Relaxed point defects in CuHgHfKO4 (P2/m)

Each is one defect in a periodic cell, named by the atoms that it adds and removes. Nearby atoms may have rearranged, and its site needn't be the most stable one. Unless it was free, the lattice is the bulk crystal's, which may come from another functional.

Ni in place of one Cu atom (Cu7Hf8Hg8K8NiO32, charge +3, atomic moments summing to 3.9 μB), relaxed in r2SCAN:
64
Lattice="4.5925 -6.6229 5.7664 4.5925 6.6229 5.7664 -4.5379 0 11.6871" pbc="T T T"
O -0.423 0.002 1.681
O 0.601 -1.634 3.886
O 0.6 1.633 3.889
Ni 4.592 -6.619 5.766
Cu 4.593 -3.285 5.765
Hg 1.152 -1.642 5.767
Cu -2.27 0 5.842
Cu 4.591 0.002 5.766
Hg 1.151 1.643 5.77
Cu 4.591 3.283 5.765
O 4.168 -3.311 7.532
O 4.179 0.001 7.536
O 4.167 3.312 7.531
O 1.711 -1.659 7.641
O -2.671 0 7.625
O 1.709 1.663 7.643
K 6.887 -3.312 8.648
K 6.888 3.311 8.648
Hf 3.416 -4.925 8.723
K 0.027 -3.31 8.726
Hf 3.44 -1.643 8.667
K 0.032 -0.001 8.721
K 6.85 0.001 8.651
Hf 3.44 1.644 8.668
Hf 3.416 4.927 8.722
O 5.17 -1.673 9.689
O 5.169 1.671 9.691
O 2.704 -3.31 9.827
O -1.67 -1.639 9.797
O 2.704 0 9.825
O -1.669 1.638 9.793
O 2.705 3.312 9.827
Cu 2.323 -3.308 11.609
Hg 5.728 -1.661 11.561
Cu 2.323 -0.001 11.608
Hg 5.728 1.662 11.563
Cu 2.323 3.312 11.61
Hg -1.083 -1.661 11.658
Hg -1.081 1.661 11.655
O 1.942 -3.31 13.392
O 6.316 -1.636 13.422
O 1.942 0 13.392
O 6.315 1.64 13.424
O 1.941 3.312 13.392
O -0.524 -1.67 13.53
O -0.523 1.674 13.527
Hf 1.23 -4.926 14.495
K 4.62 -3.31 14.492
K 4.614 0 14.497
Hf 1.23 4.927 14.496
Hf 1.206 -1.642 14.551
K -2.203 0.002 14.568
Hf 1.207 1.643 14.55
O 2.936 -1.661 15.577
O 7.317 0 15.593
O 2.937 1.66 15.575
O 0.479 -3.311 15.686
O 0.466 0.001 15.683
O 0.478 3.311 15.686
Hg 3.495 1.643 17.449
Hg 3.495 -1.641 17.451
O 4.045 -1.631 19.332
O 4.046 1.635 19.33
O 5.069 0.002 21.538

Ni in place of one Cu atom (Cu7Hf8Hg8K8NiO32, charge -1), loosely relaxed in r2SCAN:
64
Lattice="4.5925 -6.6229 5.7664 4.5925 6.6229 5.7664 -4.5379 0 11.6871" pbc="T T T"
O -0.386 -0.014 1.767
K 2.427 -0.043 3.074
O 0.657 1.648 3.924
O 0.615 -1.673 3.978
Cu -2.208 0.016 5.824
Hg 1.13 1.639 5.831
Hg 1.112 -1.678 5.877
O 4.219 -3.316 7.51
O 4.225 -0.017 7.515
O 4.206 3.303 7.536
O -2.646 0.018 7.596
O 1.703 -1.667 7.744
O 1.703 1.615 7.709
Hf 3.507 -4.984 8.654
Hf 3.514 -1.669 8.663
Hf 3.502 1.646 8.661
Hf 3.496 4.958 8.672
K 0.04 3.289 8.789
K 0.136 -3.302 9.013
K 0.1 -0.04 8.974
O 5.249 -1.668 9.7
O 5.257 1.649 9.679
O 2.83 -3.325 9.811
O -1.656 -1.699 9.773
O 2.824 -0.01 9.808
O -1.667 1.66 9.79
O 2.784 3.286 9.804
Cu 2.435 -3.359 11.599
Hg 5.767 -1.671 11.592
Cu 2.42 0.02 11.593
Hg 5.74 1.673 11.584
Cu 2.392 3.264 11.594
Ni -4.35 -0.102 11.704
Hg -1.208 1.607 11.701
Hg -2.21 -1.364 11.902
O -0.545 -1.677 13.296
O 1.946 -3.364 13.353
O 1.94 0.022 13.351
O 1.938 3.262 13.36
O 6.295 -1.671 13.481
O 6.297 1.677 13.467
O -0.587 1.629 13.561
Hf 1.111 -1.675 14.365
Hf 1.204 -4.985 14.51
K 4.596 -0.002 14.494
Hf 1.199 1.644 14.506
Hf 1.273 4.947 14.509
K -2.177 -3.278 14.6
K -2.176 3.326 14.589
O 2.875 -1.673 15.458
O 0.434 -3.303 15.601
O 0.467 -0.039 15.617
O 7.372 0.002 15.565
O 2.925 1.635 15.556
O 0.462 3.295 15.627
Hg 3.413 -1.663 17.35
Cu 0.08 -3.323 17.401
Cu 0.115 -0.048 17.416
Hg 3.435 1.68 17.445
Cu 0.139 3.416 17.439
O 4.074 -1.66 19.204
O 4.013 1.645 19.311
K 2.438 -0.037 20.393
O 5.07 -0.01 21.409

Ni in place of one Cu atom (Cu7Hf8Hg8K8NiO32, charge -3), relaxed in r2SCAN:
64
Lattice="4.5925 -6.6229 5.7664 4.5925 6.6229 5.7664 -4.5379 0 11.6871" pbc="T T T"
O -0.346 0.005 1.828
K 2.414 -0.015 3.103
O 0.666 1.675 3.969
O 0.623 -1.673 4.055
Cu -2.21 0.021 5.848
Hg 1.155 1.689 5.87
Hg 1.177 -1.635 5.95
O 4.251 -0.019 7.527
O 4.269 3.3 7.547
O 4.26 -3.316 7.561
O -2.65 0.008 7.613
O 1.714 1.601 7.75
O 1.75 -1.602 7.83
Hf 3.513 -4.982 8.691
Hf 3.533 1.647 8.671
Hf 3.438 4.957 8.685
K 0.037 -3.305 8.793
Hf 3.622 -1.667 8.821
K 0.175 0.024 9.281
O 5.306 1.635 9.648
O 2.792 -3.346 9.827
O -1.664 -1.715 9.775
O -1.684 1.735 9.792
O 2.829 3.249 9.826
O 5.247 -1.671 9.859
O 2.88 0.038 9.857
Hg 7.021 -1.267 11.313
Hg 5.837 1.585 11.547
Cu 2.344 -3.352 11.591
Cu 2.445 0.028 11.624
Cu 2.407 3.28 11.597
Ni -4.451 -0.074 11.688
Hg -2.182 -1.424 11.891
Hg -2.295 1.42 11.941
O 1.905 -3.318 13.354
O -0.582 -1.69 13.364
O 1.903 -0.008 13.353
O -0.571 1.692 13.363
O 1.954 3.302 13.358
O 6.346 -1.703 13.495
O 6.331 1.669 13.459
K 4.572 -0.049 14.344
K 4.561 -3.313 14.391
Hf 1.088 -1.663 14.393
Hf 1.089 1.661 14.387
Hf 1.247 -4.971 14.53
Hf 1.254 4.965 14.505
K -2.17 -3.291 14.632
K -2.175 3.34 14.626
O 2.866 -1.664 15.453
O 2.883 1.621 15.468
O 0.399 -3.293 15.635
O 0.412 -0.007 15.612
O 7.385 0.03 15.603
O 0.435 3.303 15.615
Hg 3.458 -1.759 17.32
Hg 3.444 1.707 17.349
Cu 0.075 -0.026 17.415
Cu 0.115 3.464 17.429
Cu 0.15 -3.369 17.458
O 4.086 -1.697 19.178
O 4.047 1.68 19.219
K 2.347 -0.036 20.145
O 5.033 -0.017 21.364

Ni in place of one Cu atom (Cu7Hf8Hg8K8NiO32, charge -2, atomic moments summing to 0.8 μB), relaxed in r2SCAN:
64
Lattice="4.5925 -6.6229 5.7664 4.5925 6.6229 5.7664 -4.5379 0 11.6871" pbc="T T T"
O -0.36 -0.028 1.826
K 2.366 -0.015 3.089
O 0.63 -1.692 3.977
O 0.62 1.668 4.029
Cu 4.545 -3.395 5.731
Cu -2.258 -0.001 5.845
Hg 1.151 -1.755 5.861
Hg 1.217 1.642 5.909
O 4.249 -3.303 7.553
O -2.68 0.016 7.624
O 4.237 0 7.565
O 4.243 3.294 7.6
O 1.726 -1.656 7.728
O 1.782 1.618 7.791
Hf 3.443 -4.973 8.683
Hf 3.506 -1.664 8.691
K 0.042 3.299 8.736
Hf 3.486 4.963 8.708
K 0.067 -3.319 8.789
Hf 3.602 1.651 8.839
K 0.102 -0.052 8.95
O 5.271 -1.653 9.675
O 2.787 -3.292 9.836
O -1.686 -1.707 9.776
O -1.665 1.664 9.779
O 2.803 -0.045 9.852
O 5.262 1.636 9.881
O 2.759 3.322 9.852
Hg 6.981 1.328 11.318
Hg 5.853 -1.621 11.549
Cu 2.362 -3.329 11.61
Cu 2.32 -0.003 11.606
Cu 2.311 3.298 11.621
Hg -1.184 1.598 11.686
Hg -2.312 -1.347 11.903
O -0.595 -1.657 13.335
O 1.903 -3.347 13.375
O 1.85 0.035 13.364
O 6.354 1.703 13.441
O 1.881 3.266 13.393
O 6.321 -1.676 13.46
O -0.615 1.632 13.565
K 4.532 0.057 14.213
Hf 1.063 -1.668 14.381
Hf 1.176 -4.981 14.523
Hf 1.158 1.647 14.536
Hf 1.226 4.956 14.534
K -2.235 -3.317 14.574
K -2.233 3.31 14.565
O 2.892 -1.627 15.411
O 2.933 1.631 15.509
O 0.421 -3.302 15.624
O 7.35 -0.021 15.601
O 0.43 -0.026 15.659
O 0.417 3.296 15.669
Hg 3.457 -1.651 17.294
Hg 3.5 1.717 17.379
Cu 0.068 -0.017 17.457
Cu 0.119 3.401 17.492
Ni 0.061 6.606 17.454
O 4.057 -1.682 19.173
O 4.025 1.671 19.263
K 2.302 -0.018 20.144
O 5.021 0.002 21.397

Ni in place of one Cu atom (Cu15Hf16Hg16K16NiO64, charge +1, atomic moments summing to 2 μB), relaxed in r2SCAN:
128
Lattice="0 -13.2458 0 13.7229 0 -0.1543 -4.5379 -6.6229 11.6871" pbc="T T T"
Hg 3.46 -8.277 -0.037
Hg 3.459 -4.969 -0.038
O -0.419 -13.242 1.73
O 6.462 -13.245 1.71
O 6.462 -9.932 1.71
O 6.459 -6.622 1.709
O 6.462 -3.311 1.71
O 3.984 -11.586 1.84
O 10.842 -11.601 1.753
O -0.417 -9.951 1.775
O 3.977 -8.278 1.847
O 10.837 -8.279 1.751
O -0.411 -6.621 1.775
O 3.978 -4.966 1.846
O 10.837 -4.963 1.752
O -0.417 -3.294 1.774
O 3.983 -1.658 1.841
O 10.843 -1.641 1.75
Hf 5.743 -14.903 2.85
K 9.147 -13.246 2.792
Hf 5.743 -11.589 2.849
Hf 12.562 -11.568 2.804
K 9.151 -9.932 2.793
Hf 5.738 -8.278 2.849
Hf 12.588 -8.267 2.756
K 9.156 -6.623 2.799
Hf 5.738 -4.968 2.848
Hf 12.587 -4.977 2.756
K 9.151 -3.311 2.792
Hf 12.563 -1.677 2.801
K 2.351 -13.244 2.925
K 2.316 -9.937 2.898
K 2.311 -6.622 2.898
K 2.316 -3.309 2.898
O 0.621 -14.884 3.9
O 7.498 -14.904 3.857
O 11.863 -13.247 3.904
O 0.62 -11.606 3.902
O 7.499 -11.589 3.855
O 11.862 -9.93 3.898
O 0.617 -8.288 3.91
O 7.496 -8.279 3.859
O 11.868 -6.623 3.896
O 0.616 -4.958 3.911
O 7.496 -4.967 3.857
O 11.862 -3.315 3.898
O 5.019 -13.246 3.983
O 5.017 -9.936 3.982
O 5.017 -6.623 3.982
O 5.017 -3.312 3.982
Hg 8.029 -14.904 5.738
Hg 8.029 -11.587 5.737
Hg 8.026 -8.269 5.74
Cu 11.453 -6.623 5.683
Hg 8.026 -4.976 5.739
Hg 1.161 -14.892 5.786
Cu -2.266 -13.249 5.848
Cu 4.595 -13.245 5.766
Hg 1.16 -11.598 5.788
Cu -2.266 -9.934 5.839
Cu 4.594 -9.934 5.764
Hg 1.159 -8.281 5.792
Cu 4.593 -6.623 5.764
Hg 1.158 -4.964 5.793
Cu -2.266 -3.31 5.838
Cu 4.594 -3.312 5.764
O 4.17 -16.557 7.546
O 4.169 -13.245 7.547
O 4.17 -9.933 7.546
O 4.17 -6.621 7.547
O -2.673 -16.549 7.626
O 8.572 -14.904 7.62
O -2.679 -13.246 7.635
O 8.572 -11.587 7.619
O -2.673 -9.941 7.626
O 8.568 -8.266 7.626
O -2.68 -6.623 7.627
O 8.568 -4.978 7.624
O 1.691 -14.903 7.668
O 1.691 -11.586 7.669
O 1.691 -8.276 7.673
O 1.691 -4.967 7.673
K 6.874 -16.557 8.631
K 6.88 -13.245 8.641
K 6.874 -9.935 8.631
K 6.841 -6.622 8.601
Hf -3.377 -18.189 8.727
K 0.04 -16.559 8.738
Hf 3.448 -14.902 8.679
K 0.039 -13.246 8.739
Hf 3.448 -11.589 8.679
K 0.04 -9.932 8.738
Hf -3.377 -8.304 8.728
Hf 3.447 -8.279 8.679
K 0.039 -6.623 8.734
Hf 3.447 -4.965 8.679
Hf -3.397 -14.895 8.772
Hf -3.397 -11.597 8.771
O 5.208 -18.209 9.686
O 5.207 -14.903 9.683
O 5.207 -11.589 9.684
O 5.208 -8.283 9.684
O -1.655 -18.227 9.775
O 2.724 -16.557 9.819
O 9.602 -16.581 9.756
O -1.647 -14.909 9.777
O 2.726 -13.247 9.818
O 9.605 -13.247 9.755
O -1.646 -11.585 9.775
O 2.725 -9.935 9.819
O 9.603 -9.914 9.756
O -1.656 -8.266 9.776
O 2.729 -6.623 9.82
O 9.603 -6.622 9.792
Hg -1.071 -18.21 11.644
Hg 5.723 -18.21 11.57
Cu 2.324 -16.557 11.608
Hg 5.725 -14.9 11.566
Cu 2.324 -13.246 11.607
Hg 5.726 -11.591 11.567
Cu 2.324 -9.934 11.608
Hg -1.072 -8.281 11.645
Hg 5.724 -8.281 11.568
Cu 2.326 -6.623 11.609
Ni -4.538 -19.861 11.683
Cu -4.538 -16.638 11.686
Cu -4.532 -13.245 11.685
Cu -4.538 -9.859 11.685

Ni in place of one Cu atom (Cu15Hf16Hg16K16NiO64, atomic moments summing to 1 μB), relaxed in r2SCAN:
128
Lattice="0 -13.2458 0 13.7229 0 -0.1543 -4.5379 -6.6229 11.6871" pbc="T T T"
Hg 10.298 -11.588 -0.113
Cu 6.862 -9.932 -0.077
Hg 10.29 -8.277 -0.116
Cu 6.861 -6.623 -0.077
Hg 10.291 -4.968 -0.116
Cu 6.861 -3.313 -0.077
Hg 10.298 -1.656 -0.115
Cu 6.861 0 -0.077
Ni 0.001 -13.244 0.001
Hg 3.425 -11.59 -0.04
Cu 0.001 -9.961 0
Hg 3.432 -8.278 -0.038
Cu 0 -6.623 0
Hg 3.433 -4.968 -0.038
Cu 0.001 -3.29 0.001
Hg 3.425 -1.656 -0.039
O 6.447 -13.245 1.708
O 6.449 -9.932 1.709
O 6.451 -6.623 1.71
O 6.449 -3.313 1.709
O -0.424 -13.244 1.756
O 3.968 -11.586 1.841
O 10.826 -11.593 1.771
O -0.42 -9.931 1.788
O 3.969 -8.276 1.844
O 10.826 -8.276 1.766
O -0.416 -6.622 1.785
O 3.969 -4.968 1.844
O 10.827 -4.968 1.766
O -0.419 -3.315 1.788
O 3.968 -1.658 1.842
O 10.827 -1.651 1.77
K 9.153 -13.246 2.806
Hf 5.726 -11.589 2.843
Hf 12.584 -11.581 2.766
K 9.154 -9.932 2.805
Hf 5.727 -8.279 2.846
Hf 12.587 -8.277 2.765
K 9.156 -6.623 2.81
Hf 5.727 -4.967 2.846
Hf 12.587 -4.968 2.765
K 9.154 -3.313 2.805
Hf 5.726 -1.656 2.843
Hf 12.585 -1.665 2.765
K 2.303 -13.245 2.882
K 2.293 -9.933 2.879
K 2.295 -6.623 2.883
K 2.293 -3.313 2.879
O 7.484 -14.904 3.848
O 7.483 -11.59 3.848
O 0.623 -14.896 3.916
O 11.872 -13.247 3.901
O 0.623 -11.596 3.917
O 11.865 -9.934 3.905
O 0.622 -8.28 3.925
O 7.484 -8.28 3.856
O 11.866 -6.623 3.907
O 0.622 -4.968 3.926
O 7.484 -4.968 3.854
O 11.865 -3.312 3.905
O 5.006 -13.246 3.981
O 5.005 -9.935 3.982
O 5.007 -6.623 3.983
O 5.006 -3.312 3.982
Hg 8.022 -14.902 5.728
Hg 8.022 -11.59 5.728
Hg 8.023 -8.273 5.736
Cu 11.451 -6.622 5.692
Hg 8.022 -4.974 5.735
Hg 1.163 -14.896 5.797
Cu -2.266 -13.247 5.841
Cu 4.592 -13.246 5.766
Hg 1.162 -11.596 5.798
Cu -2.269 -9.934 5.845
Cu 4.592 -9.934 5.766
Hg 1.163 -8.279 5.805
Cu 4.593 -6.622 5.768
Hg 1.163 -4.967 5.806
Cu -2.269 -3.312 5.844
Cu 4.592 -3.311 5.767
O -2.681 -16.557 7.629
O 4.179 -16.556 7.551
O 8.563 -14.902 7.608
O -2.681 -13.246 7.627
O 4.178 -13.245 7.55
O 8.563 -11.589 7.608
O -2.68 -9.934 7.629
O 4.179 -9.934 7.551
O 8.562 -8.273 7.618
O -2.686 -6.623 7.632
O 4.179 -6.622 7.552
O 8.562 -4.973 7.617
O 1.701 -14.901 7.678
O 1.7 -11.589 7.679
O 1.702 -8.279 7.686
O 1.701 -4.965 7.686
Hf 3.46 -18.212 8.691
K 0.031 -16.556 8.729
K 6.892 -16.556 8.654
Hf 3.457 -14.901 8.687
K 0.029 -13.246 8.724
K 6.89 -13.246 8.651
Hf 3.458 -11.59 8.687
K 0.031 -9.936 8.729
K 6.892 -9.936 8.654
Hf 3.46 -8.279 8.69
K 0.032 -6.623 8.727
K 6.884 -6.623 8.655
Hf -3.4 -18.205 8.769
Hf -3.402 -14.9 8.768
Hf -3.402 -11.592 8.768
Hf -3.399 -8.287 8.769
O 5.217 -18.21 9.693
O 9.605 -16.555 9.745
O 5.215 -14.901 9.69
O 9.601 -13.247 9.748
O 5.216 -11.592 9.69
O 9.605 -9.939 9.746
O 5.217 -8.283 9.692
O -1.641 -18.218 9.763
O 2.736 -16.556 9.825
O -1.642 -14.901 9.768
O 2.734 -13.246 9.824
O -1.641 -11.593 9.767
O 2.736 -9.936 9.825
O -1.642 -8.276 9.763
O 2.738 -6.623 9.825
O 9.609 -6.624 9.779
